Relaxed structures: P42/nmc HfO2(100) on Fm-3m BaF2(110)

3 cells of HfO2(100) on 2 of BaF2(110), with [011] along [001]; the film is strained by −0.3% and −2.5% in the plane and +0.8% along its normal. The learned potential PET-MAD placed the film on the substrate, for up to three pairs of terminations. DFT then relaxed up to 6 Å on each side of the interface, with the rest of the substrate held and the rest of the film rigid, and the same atoms of each slab alone.

The interface (18 Ba, 36 F, 33 Hf and 66 O atoms), relaxed in r2SCAN+rVV10:
153
Lattice="0 6.1552 0 -8.7048 0 0 0 0 51.2" pbc="T T F"
F -6.528 1.424 6.642
F -2.176 1.424 6.642
F -6.527 4.73 6.632
F -2.175 4.73 6.632
Ba -4.354 0 6.72
Ba -0.001 0 6.72
Ba -6.531 3.079 8.697
Ba -2.179 3.079 8.697
F -4.352 1.529 8.777
F 0 1.529 8.777
F -4.354 4.629 8.776
F -0.001 4.629 8.776
F -6.53 1.545 10.939
F -2.177 1.545 10.939
F -6.528 4.61 10.939
F -2.176 4.61 10.939
Ba -4.354 0.001 10.971
Ba -0.002 0.001 10.971
F -4.352 1.539 13.137
F 0 1.539 13.137
Ba -6.529 3.078 13.137
Ba -2.176 3.078 13.137
F -4.352 4.616 13.137
F 0 4.616 13.137
Ba -4.352 0 15.313
Ba 0 0 15.313
F -6.529 1.539 15.313
F -2.176 1.539 15.313
F -6.529 4.616 15.313
F -2.176 4.616 15.313
F -4.352 1.539 17.489
F 0 1.539 17.489
Ba -6.529 3.078 17.489
Ba -2.176 3.078 17.489
F -4.352 4.616 17.489
F 0 4.616 17.489
Ba -4.348 0.001 19.64
Ba -0.004 0.014 19.677
F -6.53 1.555 19.688
F -2.165 1.573 19.703
F -6.535 4.583 19.719
F -2.175 4.628 19.695
F -4.394 1.717 21.669
F -8.604 1.525 21.787
F -4.436 4.601 21.842
Ba -6.611 3.032 21.897
Ba -2.087 3.132 21.944
F -8.636 4.649 21.853
F -2.073 1.16 23.423
Ba -4.269 0.198 23.718
Ba -0.147 5.967 24.192
F -6.461 1.019 24.408
F -2.692 4.629 24.437
F -0.016 3.174 24.489
O -3.856 0.888 26.29
O -5.204 5.029 26.263
O -8.185 0.932 26.398
O -2.284 2.927 26.443
O -0.909 4.994 26.444
O -6.699 2.896 26.482
Hf -6.054 0.858 26.617
Hf -0.202 2.901 26.591
Hf -3.11 4.811 26.598
Hf -3.113 1.812 28.007
Hf -6.003 3.928 28.064
Hf -0.213 5.995 28.12
O -5.3 1.745 28.249
O -3.911 3.796 28.197
O -6.798 5.874 28.166
O -2.484 5.882 28.202
O -0.997 1.773 28.27
O -8.251 3.856 28.257
O -3.564 1.183 30.02
O -6.474 3.226 30.004
O -0.715 5.307 30.022
Hf -5.894 0.982 30.104
O -7.931 1.163 30.058
Hf -0.122 3.011 30.084
O -2.138 3.253 30.108
Hf -3.014 5.088 30.102
O -5.049 5.281 30.056
O -5.293 1.849 31.833
O -0.938 1.855 31.833
Hf -2.996 2.021 31.834
O -8.194 3.9 31.833
O -3.839 3.906 31.833
Hf -5.897 4.073 31.834
O -6.741 5.958 31.833
O -2.391 5.952 31.833
Hf -0.094 6.125 31.834
Hf -5.893 0.999 33.63
O -7.95 1.165 33.629
O -3.591 1.168 33.63
Hf -0.09 3.051 33.63
O -6.493 3.22 33.63
O -2.147 3.217 33.629
Hf -2.991 5.103 33.63
O -5.049 5.269 33.629
O -0.69 5.272 33.63
O -5.293 1.849 35.425
O -0.938 1.855 35.425
Hf -2.996 2.021 35.425
O -8.194 3.9 35.425
O -3.839 3.906 35.425
Hf -5.897 4.073 35.425
O -6.741 5.958 35.425
O -2.391 5.952 35.425
Hf -0.094 6.125 35.425
Hf -5.893 0.999 37.222
O -7.95 1.165 37.221
O -3.591 1.168 37.221
Hf -0.09 3.051 37.222
O -6.493 3.22 37.221
O -2.147 3.217 37.221
Hf -2.991 5.103 37.222
O -5.049 5.269 37.221
O -0.69 5.272 37.221
O -5.293 1.849 39.017
O -0.938 1.855 39.017
Hf -2.996 2.021 39.017
O -8.194 3.9 39.017
O -3.839 3.906 39.017
Hf -5.897 4.073 39.017
O -6.741 5.958 39.017
O -2.391 5.952 39.017
Hf -0.094 6.125 39.017
Hf -5.919 0.966 40.717
O -7.928 1.2 40.724
Hf -0.116 3.018 40.717
O -2.125 3.252 40.724
Hf -3.018 5.069 40.717
O -5.027 5.304 40.724
O -3.572 1.199 40.865
O -6.474 3.251 40.865
O -0.671 5.303 40.865
O -5.416 1.672 42.641
O -8.318 3.724 42.641
O -2.515 5.775 42.641
O -1.076 1.655 42.661
O -3.978 3.706 42.661
O -6.88 5.758 42.661
Hf -3.203 1.724 42.897
Hf -6.105 3.776 42.897
Hf -0.301 5.828 42.897
Hf -6.13 0.665 44.22
Hf -0.327 2.717 44.22
Hf -3.228 4.769 44.22
O -3.942 0.679 44.478
O -8.233 0.765 44.544
O -6.843 2.731 44.478
O -2.43 2.816 44.544
O -1.04 4.782 44.478
O -5.332 4.868 44.544

The strained slab of P42/nmc HfO2(100) alone (33 Hf and 66 O atoms), relaxed in r2SCAN+rVV10:
99
Lattice="0 6.1552 0 -8.7048 0 0 0 0 32" pbc="T T F"
O -8.238 0.77 6.899
O -2.434 2.821 6.899
O -5.336 4.873 6.899
O -3.944 0.686 6.954
O -6.845 2.737 6.954
O -1.042 4.789 6.954
Hf -6.131 0.671 7.214
Hf -0.328 2.722 7.214
Hf -3.23 4.774 7.214
Hf -3.203 1.734 8.536
Hf -6.105 3.785 8.536
Hf -0.302 5.837 8.536
O -5.416 1.682 8.785
O -1.076 1.665 8.773
O -8.317 3.734 8.785
O -3.978 3.716 8.773
O -6.879 5.768 8.773
O -2.514 5.785 8.784
O -3.582 1.197 10.566
O -6.483 3.248 10.566
O -0.681 5.3 10.566
Hf -5.923 0.967 10.703
O -7.937 1.197 10.697
Hf -0.12 3.019 10.703
O -2.134 3.248 10.697
Hf -3.022 5.071 10.703
O -5.035 5.3 10.697
O -5.297 1.851 12.409
O -0.941 1.857 12.409
Hf -3 2.024 12.409
O -8.198 3.903 12.409
O -3.843 3.909 12.409
Hf -5.901 4.075 12.409
O -6.745 5.96 12.409
O -2.395 5.955 12.409
Hf -0.098 6.127 12.409
Hf -5.897 1.002 14.205
O -7.954 1.167 14.204
O -3.595 1.17 14.205
Hf -0.093 3.053 14.205
O -6.497 3.222 14.205
O -2.151 3.219 14.204
Hf -2.995 5.105 14.205
O -5.053 5.271 14.204
O -0.694 5.274 14.205
O -5.297 1.851 16.001
O -0.941 1.857 16
Hf -3 2.024 16.001
O -8.198 3.903 16.001
O -3.843 3.909 16
Hf -5.901 4.075 16.001
O -6.745 5.96 16
O -2.395 5.955 16.001
Hf -0.098 6.127 16.001
Hf -5.897 1.002 17.797
O -7.954 1.167 17.796
O -3.595 1.17 17.797
Hf -0.093 3.053 17.797
O -6.497 3.222 17.797
O -2.151 3.219 17.796
Hf -2.995 5.105 17.797
O -5.053 5.271 17.796
O -0.694 5.274 17.797
O -5.297 1.851 19.593
O -0.941 1.857 19.592
Hf -3 2.024 19.593
O -8.198 3.903 19.593
O -3.843 3.909 19.592
Hf -5.901 4.075 19.593
O -6.745 5.96 19.592
O -2.395 5.955 19.593
Hf -0.098 6.127 19.593
Hf -5.923 0.968 21.292
O -7.932 1.202 21.299
Hf -0.12 3.02 21.292
O -2.129 3.254 21.299
Hf -3.022 5.072 21.292
O -5.031 5.306 21.299
O -3.576 1.202 21.44
O -6.478 3.253 21.44
O -0.675 5.305 21.44
O -5.42 1.674 23.217
O -1.08 1.657 23.237
O -8.322 3.726 23.217
O -3.982 3.709 23.237
O -6.883 5.76 23.237
O -2.518 5.778 23.217
Hf -3.207 1.727 23.472
Hf -6.109 3.779 23.472
Hf -0.305 5.83 23.472
Hf -6.134 0.667 24.795
Hf -0.331 2.719 24.795
Hf -3.232 4.771 24.795
O -3.946 0.681 25.053
O -8.237 0.767 25.12
O -6.847 2.733 25.053
O -2.434 2.819 25.12
O -1.044 4.785 25.053
O -5.335 4.87 25.12
